Relaxed structures: Fd-3m Bi2Ru2O7(110) on F-43m SiC(110)

1 cell of Bi2Ru2O7(110) on 6 of SiC(110), with [1-10] along [1-1-1]; the film is strained by +3.8% and +3.8% in the plane and −2.6% along its normal. The learned potential PET-MAD placed the film on the substrate, for up to three pairs of terminations. DFT then relaxed up to 6 Å on each side of the interface, with the rest of the substrate held and the rest of the film rigid, and the same atoms of each slab alone.

The interface (16 Bi, 72 C, 56 O, 16 Ru and 72 Si atoms), relaxed in r2SCAN+rVV10:
232
Lattice="6.1523 4.3503 0 -6.1523 8.7007 0 0 0 44.8" pbc="T T F"
C -0.002 1.129 6.762
C -3.079 5.479 6.762
C -0.002 5.479 6.762
C 3.074 5.479 6.762
C -3.079 9.83 6.762
C -0.002 9.83 6.762
Si 1.534 1.952 6.999
Si -1.542 6.303 6.999
Si 1.534 6.303 6.999
Si 4.61 6.303 6.999
Si -1.542 10.653 6.999
Si 1.534 10.653 6.999
Si -0.001 0.003 8.231
Si -3.077 4.353 8.231
Si -0.001 4.353 8.231
Si 3.075 4.353 8.231
Si -3.077 8.703 8.231
Si -0.001 8.703 8.231
C -1.54 3.291 8.268
C 1.536 3.291 8.268
C 4.612 3.291 8.268
C -4.616 7.641 8.268
C -1.54 7.641 8.268
C 1.536 7.641 8.268
C -0.002 1.084 9.813
Si 1.537 2.173 9.839
C -3.078 5.435 9.813
C -0.002 5.435 9.813
C 3.075 5.435 9.813
Si -1.539 6.523 9.839
Si 1.537 6.523 9.839
Si 4.613 6.523 9.839
C -3.078 9.785 9.813
C -0.002 9.785 9.813
Si -1.539 10.873 9.839
Si 1.537 10.873 9.839
Si -0.001 0.002 11.354
C -1.54 3.267 11.357
C 1.536 3.267 11.357
C 4.613 3.267 11.357
Si -3.077 4.353 11.354
Si -0.001 4.353 11.354
Si 3.075 4.353 11.354
C -4.616 7.617 11.357
C -1.54 7.617 11.357
C 1.536 7.617 11.357
Si -3.077 8.703 11.354
Si -0.001 8.703 11.354
C 0 1.088 12.892
Si -1.538 2.175 12.892
Si 1.538 2.175 12.892
C -3.076 5.438 12.892
C 0 5.438 12.892
C 3.076 5.438 12.892
Si -4.614 6.526 12.892
Si -1.538 6.525 12.892
Si 1.538 6.525 12.892
C -3.076 9.788 12.892
C 0 9.788 12.892
Si -1.538 10.876 12.892
Si 0 0 14.43
C -1.538 3.263 14.43
C 1.538 3.263 14.43
C 4.614 3.263 14.43
Si -3.076 4.35 14.43
Si 0 4.35 14.43
Si 3.076 4.35 14.43
C -4.614 7.613 14.43
C -1.538 7.613 14.43
C 1.538 7.613 14.43
Si -3.076 8.701 14.43
Si 0 8.701 14.43
C 0 1.088 15.968
Si -1.538 2.175 15.968
Si 1.538 2.175 15.968
C -3.076 5.438 15.968
C 0 5.438 15.968
C 3.076 5.438 15.968
Si -4.614 6.526 15.968
Si -1.538 6.525 15.968
Si 1.538 6.525 15.968
C -3.076 9.788 15.968
C 0 9.788 15.968
Si -1.538 10.876 15.968
Si 0 0 17.506
C -1.538 3.263 17.506
C 1.538 3.263 17.506
C 4.614 3.263 17.506
Si -3.076 4.35 17.506
Si 0 4.35 17.506
Si 3.076 4.35 17.506
C -4.614 7.613 17.506
C -1.538 7.613 17.506
C 1.538 7.613 17.506
Si -3.076 8.701 17.506
Si 0 8.701 17.506
C 0.005 1.088 19.042
Si -1.532 2.167 19.033
Si 1.552 2.172 19.041
C -3.08 5.435 19.043
C 0 5.438 19.032
C 3.082 5.443 19.047
Si -1.543 6.526 19.041
Si 1.535 6.525 19.045
C -3.077 9.78 19.059
C -0.003 9.787 19.053
Si -1.541 10.872 19.057
Si 1.534 10.876 19.052
Si 0.022 4.346 20.547
C -1.534 3.28 20.576
C 1.564 3.271 20.572
Si 3.102 4.354 20.579
C -4.617 7.602 20.598
C -1.549 7.609 20.573
C 1.526 7.603 20.589
Si -3.08 8.703 20.618
Si -0.014 8.696 20.593
Si 3.054 8.693 20.572
C -1.531 11.958 20.601
Si 0.003 13.042 20.57
Si -1.514 2.155 22.041
C -0.014 5.45 22.043
C 0.017 1.134 22.099
Si 1.555 2.188 22.119
C -3.074 5.404 22.097
C 3.09 5.49 22.139
Si -1.565 6.508 22.108
Si 1.528 6.522 22.15
C -3.061 9.795 22.182
C -0.019 9.783 22.154
Si -1.532 10.879 22.202
Si 1.544 10.859 22.176
Si -0.058 8.521 23.543
Si -6.066 8.633 23.528
C 1.503 3.338 23.592
C 4.646 3.357 23.632
Si 3.087 4.319 23.597
Si 0.005 4.436 23.564
C -4.58 7.622 23.623
C 1.528 7.611 23.608
Si 2.935 8.742 23.645
C -1.57 7.471 23.672
Si -3.044 8.594 23.693
C -1.579 3.59 24.148
O 0.206 0.799 24.939
O -3.575 5.28 25.022
O -1.402 2.731 25.146
O 3.049 4.955 25.116
O -2.949 9.543 25.096
Ru -1.541 5.863 25.22
Bi 1.569 2.214 25.634
Ru 0.984 8.311 25.627
O 0.097 6.642 25.903
Bi 4.739 3.94 26.08
Bi -4.538 7.093 26.49
O -2.403 7.179 26.593
O -0.343 9.165 26.553
O 2.349 7.247 26.728
O -1.536 4.689 26.916
Bi 1.429 5.219 26.919
Ru -2.134 9.147 27.095
Ru -1.909 2.85 27.153
O -4.122 9.095 27.511
O -2.155 11.07 27.488
O 3.564 5.162 27.627
O -0.214 2.284 27.654
O -4.221 6.018 28.513
O 0.511 5.982 28.75
Ru 0.902 1.45 28.932
Bi -2.038 5.868 28.878
O 3.565 7.754 28.92
O -1.588 8.591 28.854
O 2.011 3.221 29.011
Ru 3.976 3.688 29.026
O -0.218 12.832 29.032
Bi 1.111 8.091 29.116
O -0.111 2.444 30.313
O 3.536 5.002 30.317
O -4.169 9.279 30.381
O -1.588 11.111 30.385
Bi 1.016 4.516 30.519
Bi 0.848 11.495 30.498
Ru 4.033 6.945 30.674
Ru -2.09 9.077 30.668
O -1.631 4.579 30.932
O -2.566 7.174 31.003
O 2.022 7.203 30.958
O -0.13 8.854 31.007
O 1.782 3.58 32.408
Ru -2.116 5.891 32.431
O 4.37 6.493 32.433
Ru 0.952 8.033 32.432
O -2.628 9.819 32.429
O 0.171 12.405 32.41
Bi 4.043 3.56 32.479
O -0.141 6.344 32.498
O 2.078 9.705 32.515
Bi 1.076 1.442 32.553
O -2.55 7.224 33.742
O -1.646 4.567 33.82
O 2.026 7.066 33.813
O -0.142 9.01 33.771
Bi 0.865 11.008 34.148
Bi 1.071 5.03 34.151
Ru 4.05 6.994 34.165
Ru -2.116 9.059 34.159
O -0.176 2.279 34.503
O 3.529 4.965 34.52
O -4.07 9.412 34.474
O -1.606 11.086 34.477
Ru 0.939 1.501 35.876
O 3.531 7.695 35.907
O -1.576 8.355 35.895
O 1.942 3.329 36.004
Ru 4.037 3.681 36.017
O -0.044 12.715 35.998
O 0.288 5.735 36.292
Bi -2.095 5.813 36.271
O 1.643 10.286 36.295
Bi 0.956 8.026 36.538
O 3.74 5.098 37.233
O -4.086 9.312 37.204
O -1.834 10.927 37.178
O -0.153 2.373 37.252
Ru -2.077 9.122 37.534
Ru 3.99 6.914 37.567
Bi -5.01 7.439 37.742
Bi 0.8 4.243 37.751
O -1.458 4.406 37.936
O -2.767 7.306 37.935
O 2.237 7.299 38.121
O -0.317 8.764 38.114

The strained slab of Fd-3m Bi2Ru2O7(110) alone (16 Bi, 56 O and 16 Ru atoms), relaxed in r2SCAN+rVV10:
88
Lattice="6.1523 4.3503 0 -6.1523 8.7007 0 0 0 26.88" pbc="T T F"
Bi 1.194 1.356 7.013
O 0.079 12.08 6.98
O 1.559 3.422 7.115
O -2.586 10.165 7.219
Bi 4.144 3.793 7.323
O -1.017 1.569 7.36
Ru -2.042 5.99 7.921
O -0.243 6.675 7.896
Ru 1.075 8.055 7.94
O 2.295 9.597 7.931
O 2.532 6.953 8.046
O -1.319 4.27 8.145
O -2.802 7.659 8.234
O -0.284 9.331 8.362
Bi 0.873 11.285 8.741
Bi 0.929 4.567 8.775
Ru 4.25 6.892 8.811
Ru -2.208 9.405 8.881
O -4.254 9.591 9.153
O 3.668 5.037 9.332
O -1.584 11.329 9.278
O -0.062 2.683 9.525
O 3.503 7.796 10.575
O 0.16 5.815 10.701
O -1.868 8.844 10.653
Ru 0.979 1.632 10.771
O 2.12 3.317 10.785
Ru 4.089 3.83 10.797
O 6.016 4.32 10.822
O 1.752 10.143 10.816
Bi -2.107 5.816 10.884
Bi 1.115 8.042 10.893
O -0.078 2.548 12.143
O 3.568 5.107 12.148
O -4.136 9.383 12.211
O -1.556 11.216 12.215
Bi 1.049 4.621 12.349
Bi 0.88 11.599 12.328
Ru 4.066 7.049 12.504
Ru -2.057 9.182 12.498
O -1.599 4.683 12.762
O -2.534 7.279 12.833
O 2.055 7.308 12.788
O -0.097 8.958 12.837
O 1.815 3.685 14.238
O 0.204 12.51 14.24
Bi 4.075 3.664 14.309
Ru -2.083 5.996 14.261
O -0.108 6.449 14.328
O 4.403 6.597 14.263
Ru 0.984 8.137 14.263
O 2.11 9.809 14.345
O -2.596 9.923 14.259
Bi 1.109 1.546 14.383
O 2.058 7.171 15.643
O -2.517 7.329 15.572
O -0.109 9.114 15.601
O -1.614 4.671 15.65
Bi 1.103 5.134 15.981
Ru 4.083 7.098 15.995
Ru -2.083 9.163 15.989
Bi 0.898 11.113 15.978
O -0.143 2.384 16.334
O -4.038 9.516 16.305
O -1.573 11.19 16.307
O 3.561 5.069 16.35
Ru 0.971 1.605 17.706
O 3.563 7.799 17.738
O -1.544 8.459 17.725
O 1.974 3.433 17.834
Ru 4.07 3.786 17.847
O -0.012 12.82 17.828
O 0.321 5.839 18.122
Bi -2.062 5.918 18.101
O 1.676 10.391 18.126
Bi 0.989 8.131 18.368
O -4.053 9.417 19.034
O -1.802 11.032 19.008
O -0.12 2.477 19.082
O 3.773 5.203 19.063
Ru 4.023 7.018 19.397
Ru -2.045 9.226 19.365
Bi 0.833 4.347 19.581
Bi -4.978 7.544 19.573
O -1.425 4.511 19.766
O -2.734 7.41 19.765
O -0.284 8.869 19.944
O 2.27 7.403 19.952

The interface (16 Bi, 72 C, 56 O, 16 Ru and 72 Si atoms), relaxed in r2SCAN+rVV10:
232
Lattice="6.1523 4.3503 0 -6.1523 8.7007 0 0 0 44.8" pbc="T T F"
C -0.002 1.129 6.697
C -3.079 5.479 6.697
C -0.002 5.479 6.697
C 3.074 5.479 6.697
C -3.079 9.83 6.697
C -0.002 9.83 6.697
Si 1.534 1.952 6.934
Si -1.542 6.303 6.934
Si 1.534 6.303 6.934
Si 4.61 6.303 6.934
Si -1.542 10.653 6.934
Si 1.534 10.653 6.934
Si -0.001 0.003 8.165
C -1.54 3.291 8.203
C 1.536 3.291 8.203
C 4.612 3.291 8.203
Si -3.077 4.353 8.165
Si -0.001 4.353 8.165
Si 3.075 4.353 8.165
C -4.616 7.641 8.203
C -1.54 7.641 8.203
C 1.536 7.641 8.203
Si -3.077 8.703 8.165
Si -0.001 8.703 8.165
C -0.002 1.084 9.748
C -3.078 5.435 9.748
C -0.002 5.435 9.748
C 3.075 5.435 9.748
C -3.078 9.785 9.748
C -0.002 9.785 9.748
Si 1.537 2.173 9.774
Si -1.539 6.523 9.774
Si 1.537 6.523 9.774
Si 4.613 6.523 9.774
Si -1.539 10.873 9.774
Si 1.537 10.873 9.774
Si -0.001 0.002 11.288
C -1.54 3.267 11.292
C 1.536 3.267 11.292
C 4.613 3.267 11.292
Si -3.077 4.353 11.288
Si -0.001 4.353 11.288
Si 3.075 4.353 11.288
C -4.616 7.617 11.292
C -1.54 7.617 11.292
C 1.536 7.617 11.292
Si -3.077 8.703 11.288
Si -0.001 8.703 11.288
C 0 1.088 12.827
Si -1.538 2.175 12.827
Si 1.538 2.175 12.827
C -3.076 5.438 12.827
C 0 5.438 12.827
C 3.076 5.438 12.827
Si -4.614 6.526 12.827
Si -1.538 6.525 12.827
Si 1.538 6.525 12.827
C -3.076 9.788 12.827
C 0 9.788 12.827
Si -1.538 10.876 12.827
Si 0 0 14.365
C -1.538 3.263 14.365
C 1.538 3.263 14.365
C 4.614 3.263 14.365
Si -3.076 4.35 14.365
Si 0 4.35 14.365
Si 3.076 4.35 14.365
C -4.614 7.613 14.365
C -1.538 7.613 14.365
C 1.538 7.613 14.365
Si -3.076 8.701 14.365
Si 0 8.701 14.365
C 0 1.088 15.903
Si -1.538 2.175 15.903
Si 1.538 2.175 15.903
C -3.076 5.438 15.903
C 0 5.438 15.903
C 3.076 5.438 15.903
Si -4.614 6.526 15.903
Si -1.538 6.525 15.903
Si 1.538 6.525 15.903
C -3.076 9.788 15.903
C 0 9.788 15.903
Si -1.538 10.876 15.903
Si 0 0 17.441
C -1.538 3.263 17.441
C 1.538 3.263 17.441
C 4.614 3.263 17.441
Si -3.076 4.35 17.441
Si 0 4.35 17.441
Si 3.076 4.35 17.441
C -4.614 7.613 17.441
C -1.538 7.613 17.441
C 1.538 7.613 17.441
Si -3.076 8.701 17.441
Si 0 8.701 17.441
C 0.002 1.089 18.986
Si 1.541 2.176 18.986
C -3.077 5.443 18.988
C -0.002 5.439 18.986
C 3.077 5.437 18.978
Si -4.619 6.534 18.985
Si -1.539 6.533 18.996
Si 1.542 6.52 18.968
Si 4.615 6.521 18.984
C -3.073 9.787 18.983
C 0 9.789 18.967
Si -1.539 10.878 18.974
Si -0.003 0.008 20.535
C -1.539 3.255 20.542
C 1.54 3.254 20.523
C 4.615 3.267 20.495
Si 0.005 4.331 20.509
Si 3.076 4.344 20.518
C -4.608 7.628 20.521
C -1.538 7.605 20.548
C 1.536 7.604 20.498
Si -3.07 8.713 20.536
Si 0 8.7 20.494
Si 3.075 8.69 20.508
Si 1.534 6.504 22.024
C 0.02 9.816 21.986
C 0.013 1.093 22.094
Si 1.55 2.18 22.114
C -0.018 5.429 22.085
C 3.068 5.431 22.067
C -3.083 5.459 22.088
Si -1.531 6.541 22.146
Si 4.606 6.478 22.083
Si -4.631 6.559 22.063
C -3.071 9.805 22.08
Si -1.521 10.879 22.051
C 4.668 3.322 23.45
Si 0.028 4.11 23.404
Si 3.054 8.504 23.388
C 1.477 7.646 23.525
Si -0.055 8.737 23.471
C 1.567 3.275 23.599
Si 3.124 4.229 23.582
C -4.598 7.643 23.604
C -1.525 7.683 23.601
Si -3.07 8.685 23.58
C -1.571 3.246 23.676
Si -0.003 13.034 23.651
O -0.226 9.749 24.805
O -0.054 0.966 25.024
O 3.236 5.147 24.953
O -3.052 9.367 25.117
Bi 1.174 6.1 25.267
Bi -4.238 6.173 25.397
Ru -1.607 2.278 25.657
Ru -1.359 8.37 25.855
O -1.065 3.922 26.312
O -2.089 6.67 26.317
O 2.766 7.092 26.305
O 0.434 7.897 26.381
Bi -4.601 9.786 26.641
O -4.838 7.506 26.927
O 2.451 3.158 27.395
O 4.926 5.65 27.445
Ru -1.477 5.272 27.541
O -1.842 9.221 27.466
Bi 4.533 3.36 27.639
O 0.57 5.752 27.723
Ru 1.669 7.618 27.846
O 2.672 9.265 27.796
O -0.951 3.973 28.978
O -1.983 6.628 29.02
Bi 1.34 4.196 29.094
Bi -4.295 6.622 29.114
O 2.674 6.692 29.117
O 0.457 8.483 29.073
Ru 4.695 6.377 29.303
Ru -1.493 8.692 29.281
O 4.236 4.422 29.563
O -1.237 10.613 29.593
O 0.439 1.835 29.701
O -3.467 8.747 29.678
O 0.732 5.457 31.03
O 2.343 9.682 31.033
O 2.655 2.693 31.121
Bi -1.529 5.477 31.102
O 4.296 6.895 31.056
O -1.01 7.919 31.052
Ru -4.59 9.705 31.055
Ru -1.522 11.846 31.054
O 0.436 12.383 31.137
Bi 1.438 7.595 31.175
O 0.53 1.933 32.54
O 4.102 4.451 32.544
O -3.528 8.768 32.472
O -1.022 10.56 32.476
Bi 1.666 4.068 32.657
Bi -4.655 6.696 32.678
Ru 4.603 6.485 32.827
Ru -1.519 8.617 32.832
O -2.007 6.633 33.091
O 0.492 8.359 33.117
O -1.072 4.038 33.161
O 2.644 6.708 33.166
Bi 4.609 3.261 34.447
O 2.333 3.158 34.527
O 0.664 12.058 34.466
Bi 1.269 1.147 34.575
Ru -1.529 5.333 34.553
O 5.11 5.766 34.622
Ru 1.583 7.537 34.571
O -1.801 8.977 34.62
O 0.45 5.844 34.668
O 2.68 9.217 34.653
O -1.089 4.095 36.086
O -2.024 6.564 36.12
O 2.587 6.646 36.092
O 0.553 8.372 36.101
Bi 1.48 4.604 36.297
Bi -4.36 6.335 36.278
Ru -1.517 8.609 36.424
Ru 4.581 6.473 36.523
O 0.435 2.006 36.704
O 4.006 4.576 36.748
O -0.938 10.52 36.659
O -3.492 8.603 36.806
Ru -4.61 9.697 37.907
Ru -1.53 11.857 37.881
Bi -1.596 5.125 38.019
O 0.658 5.497 38.041
O 2.938 2.281 38.067
Bi 1.234 7.649 38.076
O -0.974 8.026 38.121
O 2.305 9.694 38.057
O 0.151 12.737 38.07
O -1.961 2.87 38.179

The strained slab of Fd-3m Bi2Ru2O7(110) alone (16 Bi, 56 O and 16 Ru atoms), relaxed in r2SCAN+rVV10:
88
Lattice="6.1523 4.3503 0 -6.1523 8.7007 0 0 0 25.92" pbc="T T F"
O 0.239 1.643 6.574
O -1.347 10.434 6.571
O 3.916 4.611 6.695
O -3.481 8.568 6.676
Bi 1.7 4.758 6.82
Bi -4.089 6.437 6.822
Ru 4.631 6.443 7.099
Ru -1.522 8.636 7.113
O 2.575 6.663 7.282
O -2.027 6.645 7.376
O -1.332 3.858 7.526
O 0.203 8.221 7.568
Bi -4.739 9.662 8.248
O 2.123 3.241 8.289
O 0.759 11.696 8.267
Bi -1.617 11.778 8.252
Ru -1.537 5.285 8.707
O 0.546 5.642 8.659
O 5.175 5.649 8.736
Ru 1.512 7.527 8.709
O 2.519 9.375 8.67
O -2.068 9.378 8.754
O 2.725 6.747 10.014
O -1.859 6.635 10.139
O -0.967 3.992 10.166
O 0.486 8.499 10.206
Bi 1.285 4.137 10.341
Bi 1.353 10.591 10.34
Ru 4.634 6.353 10.498
Ru -1.585 8.657 10.514
O 0.484 1.948 10.844
O 4.312 4.503 10.942
O -0.988 10.53 10.875
O -3.4 8.959 10.987
O 0.741 5.468 12.213
O 4.305 6.905 12.238
O -1 7.93 12.234
Ru -4.581 9.715 12.237
O 2.352 9.693 12.215
Ru -1.513 11.857 12.236
O 2.664 2.704 12.303
Bi -1.519 5.488 12.284
O 0.445 12.394 12.32
Bi 1.447 7.606 12.358
O 0.54 1.944 13.722
O 4.112 4.462 13.727
O -3.518 8.779 13.655
O -1.012 10.571 13.659
Bi 1.676 4.079 13.839
Bi -4.645 6.706 13.86
Ru 4.613 6.496 14.01
Ru -1.51 8.628 14.015
O -1.063 4.049 14.344
O -1.998 6.644 14.274
O 2.653 6.719 14.348
O 0.501 8.37 14.299
Bi 4.618 3.272 15.629
O 0.674 12.068 15.649
O 2.343 3.168 15.709
Ru -1.52 5.344 15.736
Bi 1.278 1.158 15.757
O 5.12 5.777 15.804
Ru 1.592 7.548 15.754
O -1.792 8.988 15.803
O 2.69 9.228 15.836
O 0.459 5.855 15.85
O -1.08 4.106 17.268
O -2.014 6.575 17.302
O 2.596 6.657 17.275
O 0.563 8.383 17.283
Bi 1.49 4.615 17.48
Bi -4.351 6.346 17.46
Ru -1.508 8.62 17.607
Ru 4.59 6.483 17.705
O -0.929 10.531 17.842
O 0.444 2.017 17.887
O 4.015 4.587 17.93
O -3.483 8.614 17.988
Ru -4.601 9.708 19.09
Ru -1.52 11.868 19.063
O 2.947 2.292 19.25
Bi -1.586 5.136 19.201
O 0.668 5.508 19.224
O 2.315 9.705 19.24
Bi 1.244 7.66 19.259
O -0.964 8.037 19.303
O 0.161 12.748 19.252
O -1.952 2.881 19.361

The interface (16 Bi, 72 C, 56 O, 16 Ru and 72 Si atoms), relaxed in r2SCAN+rVV10:
232
Lattice="6.1523 4.3503 0 -6.1523 8.7007 0 0 0 48" pbc="T T F"
C -0.002 1.129 7.239
C -3.079 5.479 7.239
C -0.002 5.479 7.239
C 3.074 5.479 7.239
C -3.079 9.83 7.239
C -0.002 9.83 7.239
Si 1.534 1.952 7.477
Si -1.542 6.303 7.477
Si 1.534 6.303 7.477
Si 4.61 6.303 7.477
Si -1.542 10.653 7.477
Si 1.534 10.653 7.477
Si -0.001 0.003 8.709
C -1.54 3.291 8.746
C 1.536 3.291 8.746
C 4.612 3.291 8.746
Si -3.077 4.353 8.709
Si -0.001 4.353 8.709
Si 3.075 4.353 8.709
C -4.616 7.641 8.746
C -1.54 7.641 8.746
C 1.536 7.641 8.746
Si -3.077 8.703 8.709
Si -0.001 8.703 8.709
C -0.002 1.084 10.29
Si 1.537 2.173 10.317
C -3.078 5.435 10.29
C -0.002 5.435 10.29
C 3.075 5.435 10.29
Si -1.539 6.523 10.317
Si 1.537 6.523 10.317
Si 4.613 6.523 10.317
C -3.078 9.785 10.29
C -0.002 9.785 10.29
Si -1.539 10.873 10.317
Si 1.537 10.873 10.317
Si -0.001 0.002 11.831
C -1.54 3.267 11.835
C 1.536 3.267 11.835
C 4.613 3.267 11.835
Si -3.077 4.353 11.831
Si -0.001 4.353 11.831
Si 3.075 4.353 11.831
C -4.616 7.617 11.835
C -1.54 7.617 11.835
C 1.536 7.617 11.835
Si -3.077 8.703 11.831
Si -0.001 8.703 11.831
C 0 1.088 13.37
Si -1.538 2.175 13.37
Si 1.538 2.175 13.37
C -3.076 5.438 13.37
C 0 5.438 13.37
C 3.076 5.438 13.37
Si -4.614 6.526 13.37
Si -1.538 6.525 13.37
Si 1.538 6.525 13.37
C -3.076 9.788 13.37
C 0 9.788 13.37
Si -1.538 10.876 13.37
Si 0 0 14.908
C -1.538 3.263 14.908
C 1.538 3.263 14.908
C 4.614 3.263 14.908
Si -3.076 4.35 14.908
Si 0 4.35 14.908
Si 3.076 4.35 14.908
C -4.614 7.613 14.908
C -1.538 7.613 14.908
C 1.538 7.613 14.908
Si -3.076 8.701 14.908
Si 0 8.701 14.908
C 0 1.088 16.446
Si -1.538 2.175 16.446
Si 1.538 2.175 16.446
C -3.076 5.438 16.446
C 0 5.438 16.446
C 3.076 5.438 16.446
Si -4.614 6.526 16.446
Si -1.538 6.525 16.446
Si 1.538 6.525 16.446
C -3.076 9.788 16.446
C 0 9.788 16.446
Si -1.538 10.876 16.446
Si 0 0 17.984
C -1.538 3.263 17.984
C 1.538 3.263 17.984
C 4.614 3.263 17.984
Si -3.076 4.35 17.984
Si 0 4.35 17.984
Si 3.076 4.35 17.984
C -4.614 7.613 17.984
C -1.538 7.613 17.984
C 1.538 7.613 17.984
Si -3.076 8.701 17.984
Si 0 8.701 17.984
C 0.003 1.092 19.523
Si -1.535 2.183 19.541
Si 1.54 2.183 19.526
C -3.075 5.438 19.533
C 0.001 5.444 19.511
C 3.081 5.442 19.528
Si -4.612 6.527 19.529
Si -1.539 6.526 19.525
Si 1.541 6.528 19.519
C -3.077 9.792 19.518
C -0.003 9.792 19.523
Si -1.54 10.88 19.528
Si 3.083 4.332 21.05
Si 0.002 4.354 21.042
Si -3.079 8.698 21.047
Si -0.007 8.694 21.045
C -1.539 3.266 21.092
C 1.536 3.262 21.05
Si -3.07 4.361 21.085
C -4.608 7.598 21.071
C -1.547 7.608 21.066
C 1.543 7.627 21.051
Si -6.145 8.69 21.05
C -1.524 11.946 21.074
C 0.009 5.48 22.541
C 0.004 1.096 22.617
Si 1.53 2.186 22.633
C 3.086 5.464 22.618
Si 1.541 6.526 22.568
C -3.082 9.815 22.611
C 0.024 9.798 22.622
Si -1.52 2.17 22.665
C -3.073 5.447 22.657
Si -4.595 6.525 22.665
Si -1.534 6.527 22.654
Si -1.53 10.861 22.659
Si 3.08 4.1 23.892
Si -3.087 8.512 23.907
Si -0.015 8.495 23.918
Si 0.008 12.832 23.905
C 1.522 3.312 24.05
Si 0.023 4.35 24.013
C -1.494 3.321 24.115
C 1.554 7.609 24.13
C -1.547 7.668 24.139
C -1.52 11.971 24.137
C -4.607 7.635 24.15
Si 3.092 8.655 24.155
O -0.146 5.303 25.381
O -2.964 4.728 25.756
Bi 1.902 6.001 25.885
Ru -1.223 3.631 26.235
O 4.212 6.284 26.778
O 0.421 3.302 26.875
O 1.354 7.128 27.526
Bi 2.138 9.397 27.82
O -3.435 7.19 27.885
O -1.881 4.566 27.969
O -1.203 9.699 27.958
Bi -1.366 7.509 28.114
O 0.453 1.149 28.246
Ru 1.513 2.832 28.221
O 2.658 4.53 28.222
Ru 4.628 5.105 28.182
O -0.934 12.3 29.251
O -3.48 10.506 29.437
O 0.52 3.862 29.496
O 4.081 6.35 29.504
Bi -4.635 8.386 29.503
Bi 1.686 6.007 29.571
Ru -1.407 10.4 29.704
Ru -1.48 3.992 29.797
O 2.648 8.601 29.981
O -1.088 5.935 30.095
O -1.877 8.461 30.067
O 0.38 10.212 30.237
O 0.843 0.623 31.44
O -1.188 3.483 31.547
O 2.418 4.943 31.458
Ru 1.547 9.404 31.495
O -2.034 11.236 31.512
O -3.451 6.711 31.609
Ru -1.486 7.198 31.552
O 0.451 7.704 31.63
Bi 1.725 2.769 31.719
Bi 4.667 4.882 31.697
O -0.955 5.926 33.029
O 2.617 8.444 33.025
O -1.983 8.518 32.962
O 0.523 10.31 32.957
Bi 1.482 6.31 33.142
Bi -4.502 8.032 33.163
Ru -1.456 3.892 33.312
Ru -1.486 10.461 33.318
O 2.656 2.018 33.602
O 5.155 3.744 33.576
O 4.22 6.34 33.647
O 0.504 3.669 33.651
Bi -1.472 7.04 35.024
Ru 1.6 2.909 35.089
O 2.767 4.449 35.132
O -1.977 4.655 35.089
Ru 4.611 5.037 35.052
O -3.73 7.054 35.056
O 0.837 7.142 35.113
Bi 1.825 9.239 35.097
O -1.169 10.013 35.058
O 0.463 1.174 35.161
O 0.472 3.83 36.478
O 2.595 1.948 36.605
O 5.194 3.799 36.583
O 4.235 6.303 36.561
Bi -4.74 8.477 36.673
Ru -1.453 10.428 36.838
Ru -1.446 3.87 36.976
Bi 1.411 5.928 37.009
O -1.959 8.517 37.096
O 0.543 10.288 37.108
O 2.761 8.524 37.213
O -0.973 5.876 37.264
O 0.451 7.75 38.403
Bi 4.644 5.167 38.473
Ru -1.455 7.386 38.535
Ru 1.519 9.378 38.451
O -0.994 3.124 38.642
O -1.978 11.144 38.56
Bi 1.82 2.743 38.746
O 2.468 4.825 38.654
O -3.374 6.637 38.84
O -5.216 9.041 38.823
O -1.756 8.73 39.819
O 0.519 10.215 39.895
Ru -1.566 10.496 40.31
Bi -4.637 7.713 40.359
O 2.768 2.102 40.65
O -0.804 12.059 40.851

The strained slab of Fd-3m Bi2Ru2O7(110) alone (16 Bi, 56 O and 16 Ru atoms), relaxed in r2SCAN+rVV10:
88
Lattice="6.1523 4.3503 0 -6.1523 8.7007 0 0 0 28.8" pbc="T T F"
O -0.567 4.801 6.801
O 2.544 8.455 7.348
Bi 1.5 5.31 7.367
Ru -1.868 3.784 7.591
O 1.329 3.178 7.802
O 4.443 6.35 7.969
O 0.686 6.51 8.902
O -3.828 6.934 9.22
O -1.958 4.555 9.297
O -0.661 9.463 9.279
O 2.719 4.656 9.397
Bi -1.47 7.259 9.447
Bi 1.634 9.309 9.42
Ru 1.647 2.851 9.549
Ru 4.748 5.187 9.454
O 0.524 1.206 9.553
O -3.257 10.486 10.426
O -0.848 12.302 10.543
O 0.545 3.879 10.648
O 4.178 6.415 10.739
Bi -4.675 8.307 10.792
Bi 1.625 5.969 10.89
Ru -1.295 10.36 10.951
Ru -1.469 3.956 11.074
O -0.977 5.972 11.319
O -1.794 8.458 11.364
O 0.59 10.254 11.447
O 2.743 8.569 11.465
O 0.772 0.564 12.773
O -0.945 3.385 12.844
O 2.33 4.852 12.752
O -1.894 11.148 12.759
Bi 4.678 4.751 12.947
O -3.385 6.716 12.92
Ru -1.437 7.222 12.859
O 0.518 7.707 12.947
Ru 1.649 9.391 12.855
Bi 1.558 2.78 13.111
O -0.908 5.922 14.335
O 2.664 8.44 14.331
O -1.936 8.513 14.267
O 0.57 10.305 14.263
Bi 1.529 6.305 14.447
Bi -4.455 8.027 14.468
Ru -1.409 3.887 14.618
Ru -1.439 10.456 14.623
O 2.703 2.014 14.907
O 5.202 3.739 14.882
O 0.551 3.664 14.957
O 4.267 6.335 14.952
Bi -1.425 7.035 16.329
Ru 1.647 2.904 16.395
O 2.814 4.444 16.438
O -1.93 4.651 16.394
Ru 4.658 5.032 16.358
O -3.683 7.049 16.361
O 0.884 7.138 16.419
Bi 1.872 9.234 16.403
O -1.122 10.009 16.363
O 0.51 1.169 16.467
O 0.519 3.825 17.784
O 2.642 1.944 17.911
O 5.241 3.794 17.889
O 4.282 6.298 17.867
Bi -4.693 8.473 17.979
Ru -1.406 10.423 18.144
Ru -1.399 3.865 18.282
Bi 1.458 5.923 18.314
O -1.912 8.512 18.401
O 0.59 10.283 18.414
O 2.808 8.519 18.519
O -0.926 5.871 18.57
O 0.498 7.745 19.709
Bi 4.691 5.163 19.778
Ru -1.408 7.382 19.84
Ru 1.566 9.373 19.756
O -0.947 3.119 19.947
O -1.931 11.14 19.865
O 2.515 4.82 19.96
Bi 1.867 2.738 20.051
O -3.327 6.633 20.146
O -5.169 9.036 20.129
O -1.709 8.725 21.125
O 0.566 10.211 21.201
Ru -1.519 10.491 21.616
Bi -4.59 7.708 21.665
O 2.815 2.097 21.955
O -0.757 12.054 22.156
